Relaxed structures: amorphous SiO2/HfO2 with an oxide layer of 50% Eu and 50% Gd

Each slab has the added oxide between SiO2 below and HfO2 above. Learned potentials melted, quenched and relaxed it. DFT then relaxed only its middle, for up to 12 steps.

A slab (Eu4Gd4Hf24O108Si24), relaxed in r2SCAN:
164
Lattice="10.5 0 0 0 10.5 0 0 0 30" pbc="T T F"
O 0.076 7.246 5.463
O 2.615 6.814 5.639
O 3.907 4.44 6.043
O 7.717 6.801 5.992
O 5.443 2.107 6.129
O 1.752 9.341 6.105
O 6.523 4.466 6.18
Si 1.427 7.761 6.214
O 3.986 0.092 6.289
O 5.176 6.732 6.281
Si 9.23 7.217 6.392
Si 3.738 6.014 6.471
O 6.92 10.473 6.475
Si 5.208 3.607 6.606
O 9.103 8.836 6.578
Si 6.545 5.991 6.748
Si 5.449 0.635 6.809
Si 2.524 10.424 7.036
Si 8.323 10.082 7.245
O 1.488 1.186 7.262
O 9.348 0.839 7.447
O 9.539 5.99 7.436
O 10.342 3.313 7.476
O 1.266 7.563 7.831
Si 0.108 1.765 7.957
O 3.376 6.123 8.056
O 5.057 3.62 8.223
Si 10.142 4.735 8.257
O 5.37 0.556 8.428
O 6.45 5.825 8.399
O 2.964 9.984 8.555
O 7.96 9.428 8.672
Si 2.001 6.512 8.827
O 1.083 5.178 8.867
Si 5.653 4.68 9.286
Si 4.172 0.146 9.434
O 0.364 1.848 9.54
O 9.213 4.471 9.557
O 6.692 3.609 10.002
O 7.327 0.958 10.188
O 4.457 9.227 10.208
Si 7.78 9.898 10.217
O 2.26 6.949 10.32
O 2.642 3.318 10.352
O 4.072 1.228 10.608
Si 1.335 2.481 10.709
O 5.054 5.33 10.719
Si 7.165 2.393 10.93
O 6.796 8.835 10.973
Si 9.426 4.146 11.129
O 9.068 9.84 11.213
O 0.475 3.765 11.42
Gd 2.514 5.189 11.491
Si 5.283 8.933 11.535
O 8.587 2.827 11.559
O 1.479 1.312 11.777
O 9.106 5.464 11.973
Si 4.704 1.22 12.098
O 6.072 2.08 12.097
Si 5.693 5.361 12.33
O 6.758 6.634 12.462
O 5.175 10.237 12.491
O 4.582 7.885 12.584
Si 9.043 9.481 12.797
O 6.629 4.266 13.009
Si 8.295 6.397 13.002
O 9.178 7.827 12.965
O 4.26 5.066 13.137
O 3.899 1.785 13.353
O 1.675 6.156 13.351
O 10.389 10.044 13.487
O 7.676 9.878 13.578
Eu 1.779 1.19 13.807
Gd 0.921 8.112 14.023
O 2.798 9.386 13.984
Si 4.118 8.425 14.092
O 1.874 3.333 14.36
Eu 5.493 3.101 14.47
O 8.418 5.914 14.525
Hf 2.724 5.046 14.701
O 5.399 9.109 14.965
Si 6.815 10.004 14.958
O 3.759 7.166 15.055
O 6.534 1.09 15.212
O 4.003 4.065 16.103
O 0.176 8.657 16.057
O 6.827 3.728 16.175
O 1.581 5.61 16.215
O 7.684 9.43 16.207
Hf 8.023 5.484 16.401
Eu 7.95 1.932 16.846
O 6.258 6.25 16.778
O 9.231 6.898 17.135
Gd 4.777 7.733 17.111
O 9.255 3.861 17.175
Hf 0.802 7.134 17.163
O 2.552 8.194 17.477
Hf 9.022 9.024 17.71
Eu 2.333 4.167 17.961
Gd 5.566 4.249 18.013
O 8.365 0.339 18.365
O 3.829 5.815 18.391
O 0.634 0.356 18.487
O 3.832 10.47 18.59
O 6.692 2.339 18.652
O 0.639 5.665 18.673
O 7.625 5.206 18.758
O 0.271 8.284 18.878
Hf 2.093 9.554 18.881
O 3.91 2.958 19.075
Hf 9.541 4.319 19.09
O 0.789 3.136 19.215
O 8.089 8.217 19.196
O 5.497 7.699 19.372
Hf 7.602 1.193 20.047
Hf 4.071 1.274 20.027
Hf 0.308 1.44 20.131
O 9.01 2.69 20.118
Hf 7.273 6.699 20.069
Hf 4.005 6.666 20.206
Hf 0.74 6.862 20.303
O 2.439 8.095 20.285
O 2.203 0.519 20.614
O 9.338 5.806 20.623
O 5.792 0.481 20.671
O 5.645 5.501 20.696
O 2.239 5.553 20.709
O 9.297 0.222 20.757
O 0.496 1.536 22.323
O 3.987 1.536 22.323
O 7.493 1.531 22.321
O 0.5 6.783 22.304
O 3.983 6.784 22.305
O 7.493 6.778 22.302
O 7.494 4.249 22.507
O 0.495 4.254 22.516
O 3.995 4.255 22.516
O 0.498 9.508 22.506
O 3.993 9.508 22.506
O 7.495 9.504 22.499
Hf 2.245 0.127 22.803
Hf 5.745 0.122 22.798
Hf 9.246 0.121 22.799
Hf 2.244 5.371 22.794
Hf 5.745 5.366 22.79
Hf 9.245 5.365 22.79
Hf 0.495 2.784 23.91
Hf 3.994 2.785 23.91
Hf 7.495 2.782 23.906
Hf 0.497 8.031 23.89
Hf 3.993 8.033 23.891
Hf 7.495 8.03 23.886
O 2.244 1.489 24.286
O 5.745 1.486 24.276
O 9.245 1.484 24.278
O 2.245 3.934 24.329
O 5.748 3.931 24.328
O 9.241 3.929 24.327
O 2.243 6.739 24.269
O 5.743 6.737 24.256
O 9.246 6.734 24.258
O 2.245 9.181 24.322
O 5.747 9.177 24.317
O 9.243 9.175 24.316

A slab (Eu4Gd4Hf24O108Si24), relaxed in r2SCAN:
164
Lattice="10.5 0 0 0 10.5 0 0 0 29" pbc="T T F"
O 1.272 0.677 5.146
O 3.287 2.171 5.113
O 3.533 9.895 5.057
O 3.229 7.18 5.406
O 9.991 2.781 5.5
O 2.45 4.68 5.623
Si 2.821 0.724 5.66
O 9.232 0.253 5.849
O 5.011 3.895 5.8
Si 0.002 1.269 5.907
O 7.404 2.807 5.956
Si 3.462 3.5 6.019
Si 3.416 8.642 6.087
Si 2.376 6.126 6.317
Si 8.826 3.444 6.427
O 8.62 5.064 6.526
O 0.836 6.633 6.479
Si 6.089 3.212 6.804
O 1.993 8.897 6.883
O 4.726 8.61 7.02
O 7.237 9.408 6.974
Si 8.752 9.887 7.148
O 6.768 6.92 7.22
O 3.221 0.674 7.266
O 9.786 8.64 7.321
Si 0.744 7.982 7.41
O 0.48 1.343 7.466
O 5.498 1.942 7.626
O 3.233 3.182 7.619
Si 7.53 5.58 7.642
Si 6.188 8.374 7.638
O 3.021 6.167 7.832
O 6.457 4.384 7.855
O 9.069 2.975 7.969
Si 3.953 1.817 8.168
O 8.807 0.345 8.467
Si 9.789 1.639 8.527
O 1.114 7.537 8.948
O 8.373 5.866 9.003
O 6.093 8.47 9.248
Si 2.503 6.703 9.298
O 3.688 1.695 9.736
O 3.581 7.814 9.856
O 10.165 1.938 10.026
O 2.385 5.48 10.306
Si 4.948 8.457 10.399
Si 8.534 5.854 10.62
O 4.828 10.021 10.817
Si 4.023 0.864 11.141
O 7.9 4.449 11.172
O 10.138 5.575 11.203
O 8.215 7.289 11.248
Eu 3.074 3.842 11.525
O 5.468 7.668 11.716
O 2.588 0.487 11.759
Gd 9.775 3.148 11.759
O 4.961 5.007 11.805
O 4.793 2.03 11.936
Eu 9.002 9.335 11.973
O 10.392 0.561 12.351
O 1.357 2.696 12.457
Si 5.25 6.358 12.613
Si 10.476 6.434 12.59
O 0.062 8.009 12.579
Si 1.369 1.062 12.697
Gd 6.467 3.432 12.691
O 1.408 5.833 13.103
O 6.59 5.851 13.472
O 7.639 10.103 13.531
O 8.539 2.982 13.579
O 3.969 6.731 13.623
O 9.366 5.801 13.65
O 3.249 4.247 13.832
Si 2.677 5.724 14.079
O 1.806 0.689 14.206
Si 7.952 6.183 14.358
O 5.728 2.997 14.632
O 7.926 7.755 14.582
Si 7.153 9.158 14.736
O 5.513 9.18 14.755
Eu 5.8 0.994 15.546
Si 2.244 0.774 15.749
Gd 9.06 3.358 15.677
O 7.978 5.35 15.741
O 2.552 6.019 15.661
O 3.602 1.672 15.924
Gd 4.3 4.011 15.864
Eu 4.212 7.757 15.895
O 5.433 5.921 16.176
O 7.468 9.746 16.209
O 2.443 9.697 16.262
O 7.54 2.151 16.37
O 1.071 1.589 16.582
Hf 6.819 5.84 17.593
O 5.717 7.915 17.7
O 5.711 0.672 17.835
O 5.755 3.882 17.78
O 0.575 4.21 17.845
O 3.127 4.124 17.926
O 8.302 4.127 18.009
O 0.657 7.523 17.997
O 3.184 7.524 17.976
O 8.195 7.493 18.027
Hf 1.97 9.2 18.225
Hf 7.152 9.348 18.208
O 8.281 0.609 18.271
Hf 7.116 2.366 18.34
Hf 1.857 2.491 18.251
Hf 1.785 5.854 18.324
O 2.795 0.633 18.376
O 0.361 9.629 19.278
O 5.672 5.878 19.356
Hf 4.485 0.631 19.509
O 0.335 2.251 19.473
Hf 4.533 4.104 19.493
Hf 9.674 4.188 19.499
Hf 9.63 7.509 19.461
Hf 4.603 7.635 19.491
Hf 9.642 0.62 19.638
O 5.675 9.411 19.713
O 5.622 2.342 19.791
O 0.442 5.822 19.793
O 3.152 5.829 19.93
O 3.141 9.212 19.935
O 3.116 2.509 19.961
O 8.385 2.454 20.021
O 8.48 5.843 20.022
O 8.422 9.249 19.982
O 4.307 0.607 21.619
O 9.559 0.598 21.634
O 4.308 4.105 21.62
O 9.561 4.099 21.636
O 4.309 7.606 21.616
O 9.56 7.601 21.637
O 1.78 0.602 21.815
O 7.033 0.611 21.826
O 1.783 4.105 21.818
O 7.035 4.107 21.825
O 1.78 7.604 21.813
O 7.037 7.609 21.825
Hf 2.9 2.354 22.101
Hf 8.151 2.357 22.12
Hf 2.899 5.856 22.1
Hf 8.152 5.857 22.121
Hf 2.899 9.354 22.098
Hf 8.151 9.36 22.119
Hf 0.318 0.6 23.213
Hf 5.559 0.61 23.208
Hf 0.32 4.101 23.215
Hf 5.561 4.108 23.208
Hf 0.319 7.602 23.215
Hf 5.561 7.609 23.205
O 1.47 2.351 23.633
O 4.27 2.361 23.576
O 6.711 2.361 23.643
O 9.528 2.351 23.589
O 9.524 5.85 23.593
O 1.466 5.856 23.633
O 4.268 5.862 23.575
O 6.708 5.859 23.637
O 1.468 9.349 23.633
O 4.268 9.359 23.572
O 6.708 9.361 23.639
O 9.524 9.358 23.592

A slab (Eu4Gd4Hf24O108Si24), relaxed in r2SCAN:
164
Lattice="10.5 0 0 0 10.5 0 0 0 29" pbc="T T F"
O 6.418 1.572 5.097
O 6.151 4.342 5.123
O 4.098 6.416 5.098
O 1.29 6.825 5.143
O 9.166 7.465 5.243
O 8.534 3.008 5.27
O 7.341 9.453 5.404
O 0.769 2.7 5.669
Si 6.956 3.012 5.666
O 10.021 4.987 5.732
Si 5.498 5.743 5.731
O 6.619 6.899 5.674
O 4.811 10.078 5.662
Si 2.75 7.057 5.837
Si 6.309 0.128 5.856
Si 10.364 6.546 5.873
Si 7.791 7.989 5.957
O 2.642 0.963 6.127
Si 9.867 3.431 6.078
O 2.774 8.665 6.068
Si 3.431 10.082 6.491
Si 2.055 2.389 6.625
O 3.116 3.634 6.646
O 5.06 5.32 7.237
O 2.64 6.227 7.231
O 6.863 2.955 7.3
O 6.517 0.387 7.441
O 10.346 6.828 7.484
Si 3.524 4.917 7.59
O 8.091 8.083 7.565
O 9.66 3.035 7.652
O 3.594 10.123 8.097
O 1.585 2.335 8.184
Si 6.589 1.735 8.327
Si 9.029 7.041 8.404
O 8.13 5.674 8.578
Si 0.113 2.4 8.798
O 5.14 1.871 9.055
O 3.406 4.542 9.132
O 10.099 0.923 9.231
O 7.693 1.756 9.448
Si 2.952 9.775 9.548
O 1.421 9.252 9.628
O 9.782 7.534 9.776
O 5.958 4.68 9.85
O 0.131 3.361 10.081
Si 7.44 5.259 10.072
O 3.899 8.48 10.087
Si 8.791 0.831 10.212
O 3.173 0.649 10.392
Si 4.429 4.528 10.382
O 8.213 9.872 10.381
Si 4.538 1.575 10.553
Si 0.564 8.201 10.583
O 8.315 4.212 10.882
Eu 6.278 9.173 10.853
O 1.791 7.153 11.043
O 4.252 3.092 11.149
O 7.229 6.549 11.149
O 4.097 5.895 11.207
Si 9.591 3.304 11.329
Si 3.388 7.362 11.281
O 5.535 0.618 11.378
O 9.119 1.74 11.532
O 0.045 8.769 11.978
O 10.261 3.878 12.621
O 3.97 8.121 12.575
Si 7.41 6.88 12.791
O 7.039 8.491 12.806
O 8.826 6.493 13.459
O 6.34 6.353 13.932
Eu 0.054 7.841 13.912
Eu 5.257 8.501 14.299
O 1.296 6.048 14.477
Gd 0.211 4.038 14.619
O 1.072 9.758 14.899
O 0.136 1.883 15.131
O 3.597 7.565 15.505
O 4.268 10.201 15.5
O 8.799 4.088 15.678
Eu 7.662 5.944 15.739
Si 0.553 0.509 15.802
O 3.771 4.509 15.783
O 8.94 7.995 15.81
O 7.266 10.374 16.006
Hf 2.469 5.973 16.065
Hf 2.712 9.238 16.186
Gd 8.276 2.025 16.322
O 6.156 2.746 16.321
O 6.464 8.043 16.586
Si 7.856 8.977 16.56
O 9.75 0.188 16.758
O 1.038 4.658 16.818
O 1.28 7.661 16.84
O 1.671 0.461 17.033
Hf 4.987 4.021 17.185
Gd 5.385 0.589 17.358
O 6.172 5.674 17.528
O 3.773 9.019 17.888
O 3.652 5.993 18.034
O 4.126 2.414 18.098
O 9.076 5.851 18.121
O 8.557 8.902 18.087
Hf 10.324 7.581 18.195
O 9.678 2.517 18.322
Hf 5.235 7.501 18.276
O 7.264 1.429 18.381
Hf 0.123 4.382 18.502
Hf 0.009 0.518 18.658
O 6.054 9.443 18.87
O 0.608 9.17 19.082
O 0.958 6.267 19.234
O 1.738 3.865 19.491
O 1.572 1.086 19.645
O 6.89 3.985 19.601
Hf 3.13 2.363 19.818
Hf 8.114 2.45 19.776
Hf 2.82 5.685 19.833
Hf 7.869 5.683 19.796
O 6.613 7.242 19.77
Gd 2.73 9.496 19.762
Hf 7.682 9.061 19.891
O 9.087 0.471 20.208
O 3.895 7.468 20.199
O 4.115 0.652 20.332
O 9.362 4.179 20.299
O 9.122 7.55 20.258
O 4.075 4.144 20.353
O 2.825 2.32 21.94
O 8.075 2.32 21.943
O 2.825 5.822 21.94
O 8.075 5.82 21.942
O 2.826 9.319 21.939
O 8.075 9.318 21.942
O 0.102 2.317 22.142
O 5.354 2.319 22.138
O 0.103 5.816 22.14
O 5.354 5.818 22.137
O 0.103 9.317 22.139
O 5.353 9.319 22.136
Hf 4.242 0.57 22.424
Hf 9.492 0.565 22.427
Hf 4.242 4.069 22.423
Hf 9.491 4.066 22.428
Hf 4.241 7.569 22.422
Hf 9.491 7.566 22.427
Hf 1.578 2.316 23.527
Hf 6.827 2.317 23.527
Hf 1.578 5.816 23.527
Hf 6.828 5.818 23.527
Hf 1.579 9.315 23.526
Hf 6.827 9.318 23.526
O 2.875 0.568 23.896
O 5.682 0.569 23.949
O 8.124 0.567 23.9
O 2.873 4.068 23.895
O 8.123 4.069 23.901
O 2.875 7.569 23.898
O 5.683 7.569 23.949
O 8.124 7.569 23.902
O 0.433 0.565 23.952
O 0.433 4.066 23.955
O 5.682 4.07 23.951
O 0.434 7.566 23.952

A slab (Eu4Gd4Hf24O108Si24), relaxed in r2SCAN:
164
Lattice="10.5 0 0 0 10.5 0 0 0 29" pbc="T T F"
O 2.559 4.74 5.099
O 4.433 6.752 5.112
O 5.259 4.156 5.168
O 10.474 4.151 5.436
Si 4.066 5.213 5.546
O 2.59 8.597 5.545
O 5.133 9.379 5.608
O 5.955 1.586 5.653
O 7.864 3.404 5.846
O 10.284 9.016 5.823
Si 6.244 3.152 6.033
Si 4.122 8.143 5.951
Si 1.242 4.993 6.05
O 0.971 6.608 6.082
O 7.634 10.082 6.109
Si 6.064 0.06 6.267
Si 1.165 8.214 6.253
Si 9.262 3.897 6.51
Si 8.955 9.348 6.749
O 3.843 5.244 7.145
O 9.126 5.378 7.152
O 8.441 7.936 7.323
O 4.256 7.725 7.55
O 5.896 3.523 7.579
O 1.379 4.453 7.602
O 9.848 2.943 7.725
O 5.434 0.229 7.766
O 1.408 8.662 7.786
O 6.817 6.023 7.926
Si 8.358 6.497 8.002
O 9.446 10.3 7.963
Si 3.867 6.323 8.339
Si 6.134 4.733 8.64
Si 0.545 3.571 8.699
Si 2.329 8.519 9.092
O 3.64 9.472 9.214
Si 5.215 9.808 9.162
O 1.544 2.425 9.263
O 2.665 6.909 9.255
O 6.244 8.554 9.283
O 4.809 5.467 9.355
Si 9.012 0.115 9.523
O 7.908 1.241 9.525
O 8.467 6.83 9.597
O 7.014 4.189 9.817
O 10.478 4.485 9.898
Si 7.522 8.026 10.221
O 1.41 9.033 10.263
O 8.499 9.283 10.309
O 10.246 0.507 10.518
Gd 6.371 2.312 10.48
O 4.002 2.691 10.524
O 5.418 0.127 10.616
Si 2.433 2.364 10.62
Si 0.933 10.203 11.258
O 2.061 0.938 11.398
O 1.93 3.78 11.441
Si 0.527 4.704 11.408
O 6.926 7.585 11.642
O 0.802 6.277 11.701
Eu 4.195 4.476 12.249
Si 5.332 0.174 12.301
O 6.234 3.479 12.476
O 10.053 4.021 12.496
O 0.732 9.148 12.534
O 4.703 6.535 12.636
O 6.75 0.999 12.708
Si 0.394 7.496 12.776
Si 5.843 7.629 12.848
O 4.233 1.126 12.902
O 5.201 9.176 12.856
O 9.383 7.36 13.216
O 0.356 1.565 13.367
Si 6.798 2.445 13.581
Si 10.002 2.857 13.655
O 8.371 2.754 14.034
O 3.082 3.833 14.024
O 1.383 7.104 14.044
Gd 2.487 1.489 14.112
O 6.453 7.643 14.353
O 5.97 2.575 14.942
O 2.886 9.915 14.98
O 0.039 3.534 15.056
Eu 8.533 7.463 15.21
Gd 1.842 5.106 15.376
Hf 1.695 8.468 15.479
Eu 4.988 8.892 15.74
O 7.362 5.341 15.88
O 10.22 9.021 15.866
O 3.215 7.295 15.967
O 10.041 5.848 16.089
O 3.119 2.117 16.169
Hf 8.808 4.046 16.153
Hf 4.763 3.284 16.357
O 6.709 10.123 16.389
O 3.67 4.896 16.637
O 8.27 2.421 17.183
O 1.307 7.765 17.446
O 8.33 7.361 17.624
O 4.02 9.772 17.604
O 1.266 0.347 17.704
O 5.162 1.785 17.748
O 5.279 7.266 17.679
Hf 7.13 0.843 17.838
O 1.438 5.203 17.815
Hf 6.774 5.959 17.839
Hf 10.423 9.502 17.801
Hf 3.071 1.026 17.884
O 5.799 4.245 17.903
Hf 3.234 6.569 17.983
O 8.765 4.787 18.078
Hf 10.251 6.42 18.116
O 8.807 10.349 18.462
O 2.88 2.729 18.955
O 10.155 8.13 19.283
Hf 4.535 9.278 19.446
O 6.456 9.985 19.377
Hf 1.564 4.089 19.5
O 3.342 7.774 19.535
O 10.473 2.733 19.617
Gd 4.988 3.204 19.63
Hf 8.72 3.479 19.607
O 7.118 2.305 19.703
Eu 8.02 8.383 19.682
O 3.317 5.214 19.751
O 3.542 0.427 19.904
O 10.4 5.455 19.928
O 7 6.095 19.864
O 1.618 4.415 21.535
O 5.12 4.415 21.535
O 8.621 4.415 21.534
O 1.62 9.664 21.536
O 5.118 9.665 21.536
O 8.621 9.664 21.537
O 1.62 1.689 21.729
O 5.12 1.69 21.731
O 8.617 1.69 21.728
O 1.619 6.941 21.727
O 5.12 6.941 21.73
O 8.619 6.941 21.728
Hf 3.369 0.575 22.019
Hf 6.868 0.576 22.02
Hf 10.368 0.575 22.018
Hf 3.369 5.826 22.017
Hf 6.869 5.826 22.018
Hf 10.368 5.825 22.017
Hf 1.62 3.161 23.118
Hf 5.12 3.162 23.118
Hf 8.619 3.162 23.118
Hf 1.619 8.411 23.119
Hf 5.12 8.412 23.12
Hf 8.62 8.411 23.12
O 3.369 2.014 23.544
O 6.869 2.013 23.547
O 10.368 2.014 23.541
O 3.368 4.455 23.491
O 6.871 4.455 23.491
O 10.368 4.456 23.491
O 3.368 7.263 23.543
O 6.87 7.263 23.545
O 10.37 7.263 23.543
O 3.369 9.705 23.494
O 6.869 9.704 23.494
O 10.37 9.706 23.494

A slab (Eu4Gd4Hf24O108Si24), relaxed in r2SCAN:
164
Lattice="10.5 0 0 0 10.5 0 0 0 29" pbc="T T F"
O 8.712 0.802 5.127
O 0.924 1.578 5.242
O 3.571 0.845 5.294
O 3.072 6.178 5.283
O 9.361 3.34 5.369
O 2.744 3.464 5.383
O 6.132 10.405 5.525
O 8.337 8.736 5.568
Si 9.87 1.815 5.707
O 0.664 5.128 5.69
Si 2.43 1.911 5.811
O 8.807 6.131 5.778
O 4.128 8.732 5.753
Si 2.249 4.91 5.931
Si 7.721 10.218 5.87
Si 9.651 4.77 6.113
Si 4.583 10.281 6.052
Si 3.612 7.319 6.339
Si 8.448 7.494 6.609
O 4.711 6.505 7.217
O 9.931 1.533 7.31
O 7.008 7.413 7.303
O 2.352 7.602 7.349
O 2.51 1.845 7.438
O 7.852 10.403 7.483
O 2.392 4.998 7.556
O 4.439 0.126 7.655
O 9.295 4.494 7.685
O 9.434 7.773 7.887
O 7.606 2.42 7.979
O 6.715 4.896 8.067
Si 6.062 6.389 8.078
Si 8.604 1.15 8.164
Si 7.96 3.932 8.438
Si 2.115 6.365 8.388
Si 3.667 1.329 8.457
O 4.771 2.489 8.833
O 0.741 6.569 9.213
Si 9.97 7.566 9.342
O 8.874 0.763 9.674
O 3.098 6.35 9.696
O 5.696 6.572 9.65
O 2.928 0.742 9.752
O 10.428 9.013 9.828
O 8.544 4.301 9.956
O 8.893 6.897 10.329
Si 5.208 2.877 10.374
Si 4.475 5.942 10.535
Si 9.884 10.353 10.542
O 4.445 4.301 10.707
O 0.622 0.803 10.815
O 6.689 2.974 10.898
Si 2.146 0.327 11.117
Si 8.898 5.441 11.059
O 4.551 1.724 11.343
O 2.286 9.276 11.425
O 10.455 5.255 11.64
O 9.113 9.849 11.832
O 6.695 0.254 11.933
Gd 2.068 7.188 11.882
O 4.222 6.546 11.967
O 7.986 5.416 12.393
Si 5.317 0.88 12.509
O 2.393 1.218 12.511
Si 7.968 10.329 12.84
Eu 7.604 3.163 12.986
O 4.525 10.053 12.966
Si 0.318 4.791 13.177
O 0.3 7.708 13.22
O 1.93 5.026 13.3
O 10.171 3.306 13.485
Gd 3.652 3.484 13.478
O 5.544 2.074 13.601
O 8.318 1.166 13.702
O 2.923 7.905 13.958
O 7.809 9.177 13.961
O 0.461 0.163 14.15
Si 1.867 0.983 14.062
Si 3.938 9.203 14.214
O 10.101 5.529 14.449
Eu 8.46 7.037 14.389
Hf 1.008 8.755 14.641
O 2.255 2.372 14.74
O 2.754 10.236 14.778
O 4.509 4.702 15.043
O 7.899 4.008 15.166
O 5.058 8.802 15.225
Hf 9.828 3.658 15.521
Eu 8.721 0.052 15.673
Eu 2.834 5.986 15.75
O 9.854 8.598 15.818
O 10.188 1.734 16.105
O 7.206 6.777 16.203
O 0.962 4.641 16.332
O 1.717 7.883 16.403
Gd 6.203 4.764 16.617
Gd 5.901 8.4 17.143
O 4.468 6.63 17.405
O 7.12 10.488 17.376
O 7.055 2.848 17.576
O 4.502 3.052 17.638
O 9.577 3.47 17.729
O 9.667 10.22 17.811
O 4.506 10.263 17.752
Hf 0.488 8.556 17.879
Hf 0.275 1.52 18.01
O 10.09 6.685 17.986
Hf 5.71 1.411 18.09
O 1.619 0.043 18.212
Hf 0.519 4.842 18.246
O 2.401 5.3 18.555
O 1.505 2.938 18.737
O 7.351 5.158 18.846
O 2.149 8.186 19.048
O 7.354 8.337 18.996
Hf 8.147 3.278 19.199
Hf 3.408 3.408 19.196
Hf 3.639 6.748 19.227
Hf 3.269 10.011 19.229
Hf 8.236 10.166 19.245
Hf 8.507 6.728 19.291
O 7.028 1.37 19.625
O 4.222 1.475 19.699
O 9.608 1.541 19.657
O 9.712 4.928 19.832
O 4.54 4.98 19.817
O 4.589 8.479 19.751
O 9.776 8.557 19.752
O 3.265 3.222 21.378
O 8.519 3.24 21.378
O 3.27 6.712 21.384
O 8.522 6.74 21.376
O 3.264 10.235 21.387
O 8.517 10.229 21.386
O 0.542 3.233 21.579
O 5.794 3.231 21.565
O 0.549 6.734 21.576
O 5.795 6.728 21.567
O 0.543 10.231 21.592
O 5.789 10.232 21.581
Hf 4.673 1.483 21.868
Hf 9.93 1.484 21.87
Hf 4.674 4.978 21.862
Hf 9.929 4.986 21.863
Hf 4.681 8.477 21.865
Hf 9.929 8.481 21.875
Hf 2.013 3.229 22.967
Hf 7.258 3.236 22.958
Hf 2.013 6.725 22.969
Hf 7.263 6.731 22.958
Hf 2.014 10.229 22.975
Hf 7.261 10.233 22.966
O 3.304 1.482 23.344
O 8.549 1.49 23.332
O 3.303 4.969 23.338
O 8.55 4.99 23.329
O 3.305 8.473 23.332
O 8.553 8.482 23.341
O 0.863 1.484 23.4
O 6.111 1.488 23.391
O 0.86 4.984 23.396
O 6.108 4.982 23.387
O 0.865 8.476 23.405
O 6.114 8.479 23.39

A slab (Eu4Gd4Hf24O108Si24), relaxed in r2SCAN:
164
Lattice="10.5 0 0 0 10.5 0 0 0 29" pbc="T T F"
O 4.519 5.859 5.016
O 4.384 8.617 5.118
O 6.736 7.377 5.155
O 4.951 3.143 5.351
O 8.844 5.83 5.493
Si 5.155 7.275 5.539
O 5.227 0.574 5.553
O 8.979 3.137 5.692
O 2.621 10.382 5.805
O 0.638 4.596 5.949
Si 4.517 4.554 6.007
Si 4.161 9.939 6.024
Si 8.043 7.101 6.09
O 8.569 0.456 6.198
Si 9.541 4.578 6.209
O 9.036 8.365 6.152
O 1.422 2.11 6.26
Si 5.426 1.963 6.367
Si 8.461 1.982 6.714
O 3.075 4.313 6.7
Si 1.598 0.597 6.84
Si 1.624 3.633 6.814
O 6.899 2.22 6.933
Si 9.264 9.726 6.988
O 0.322 10.137 7.033
O 5.689 4.797 7.114
O 5.017 7.252 7.165
O 7.51 6.721 7.587
O 4.508 1.939 7.721
O 4.37 9.854 7.664
O 9.303 4.631 7.842
Si 6.006 6.187 7.886
O 9.339 2.092 8.095
O 2.257 0.732 8.319
O 1.1 3.578 8.367
Si 3.866 0.668 8.505
O 8.564 9.489 8.456
Si 10.008 3.449 8.727
O 5.842 5.927 9.466
O 4.15 0.839 10.057
Si 8.638 9.807 10.053
O 9.886 0.349 10.33
O 9.772 3.543 10.305
O 7.247 10.277 10.675
O 2.81 3.146 10.899
O 9.066 8.455 10.938
Si 5.51 6.214 11.021
Si 3.154 1.578 11.102
O 5.064 7.708 11.249
O 1.867 0.675 11.314
O 4.472 5.004 11.521
Si 0.292 0.574 11.649
Si 9.478 3.257 11.881
O 1.817 5.491 11.937
Si 2.996 4.391 11.98
O 6.808 5.856 12.01
O 7.943 2.99 12.196
Eu 6.33 9.109 12.292
O 4.182 1.527 12.359
O 10.39 1.973 12.373
Si 9.641 8.51 12.477
O 0.147 9.792 12.617
Gd 5.91 3.267 12.708
O 10.058 4.491 12.775
O 10.498 7.18 12.799
Si 0.612 5.708 13.049
O 3.169 3.776 13.445
O 8.39 8.779 13.472
Si 6.898 6.056 13.674
O 4.654 9.839 13.705
Si 4.301 0.909 13.861
O 6.094 7.425 13.995
O 5.663 1.695 14.331
O 6.35 4.639 14.253
O 8.366 6.149 14.38
O 1.162 5.553 14.57
O 3.154 1.262 14.922
Gd 1.822 3.303 15.213
Gd 4.758 8.499 15.503
Gd 8.252 8.002 15.707
Eu 8.176 4.416 15.902
O 3.988 6.357 16.06
Eu 1.608 6.923 16.429
Eu 4.923 1.822 16.542
O 10.27 3.661 16.453
O 6.672 6.263 16.498
O 6.574 9.227 16.486
O 10.241 8.227 16.623
O 2.917 8.75 16.619
O 3.323 3.367 16.703
O 6.596 3.205 16.801
Si 5.195 6.17 17.099
O 8.411 4.951 18.196
O 1.537 5.127 18.163
O 5.059 7.523 18.165
O 4.805 10.316 18.237
O 4.96 5.035 18.251
O 8.295 7.719 18.363
O 1.341 10.235 18.394
O 8.467 10.201 18.357
O 1.425 2.534 18.495
O 8.495 2.485 18.545
Hf 10.2 3.712 18.515
O 1.461 7.715 18.561
Hf 10.147 9.001 18.617
Hf 6.719 9.119 18.568
Hf 3.033 9.15 18.618
O 4.906 2.547 18.671
Hf 3.09 3.748 18.706
Hf 6.775 3.668 18.785
Hf 8.422 6.371 19.844
Hf 1.423 6.311 19.946
Hf 1.352 1.129 19.967
Hf 4.865 1.066 20.019
Hf 8.47 1.076 19.964
O 10.189 5.233 19.963
Hf 4.945 6.432 20
O 6.633 0.021 20.051
O 3.209 5.267 20.117
O 6.683 5.269 20.103
O 3.127 0.028 20.171
O 10.159 10.458 20.197
O 10.106 7.746 20.312
O 3.326 7.827 20.302
O 6.583 7.821 20.326
O 3.126 2.539 20.421
O 6.713 2.495 20.442
O 10.2 2.507 20.394
O 1.429 1.382 22.049
O 1.426 6.638 22.025
O 4.919 6.634 22.029
O 8.418 6.635 22.026
O 4.922 1.38 22.051
O 8.416 1.38 22.051
O 1.426 3.909 22.235
O 4.921 3.907 22.245
O 8.422 3.906 22.24
O 1.428 9.165 22.223
O 4.931 9.163 22.226
O 8.426 9.164 22.224
Hf 3.173 2.791 22.537
Hf 6.671 2.793 22.538
Hf 10.174 2.794 22.532
Hf 3.178 8.046 22.505
Hf 6.676 8.045 22.507
Hf 10.177 8.049 22.503
Hf 1.429 0.125 23.627
Hf 4.929 0.125 23.63
Hf 8.427 0.124 23.629
Hf 1.425 5.387 23.614
Hf 4.922 5.387 23.621
Hf 8.423 5.387 23.616
O 3.175 1.419 24.011
O 6.671 1.421 24.012
O 10.176 1.42 24.002
O 10.176 4.239 24.05
O 3.171 6.678 23.982
O 6.671 6.679 23.983
O 10.173 6.679 23.975
O 3.179 9.475 24.041
O 6.68 9.476 24.046
O 10.178 9.476 24.041
O 3.17 4.237 24.057
O 6.674 4.239 24.055
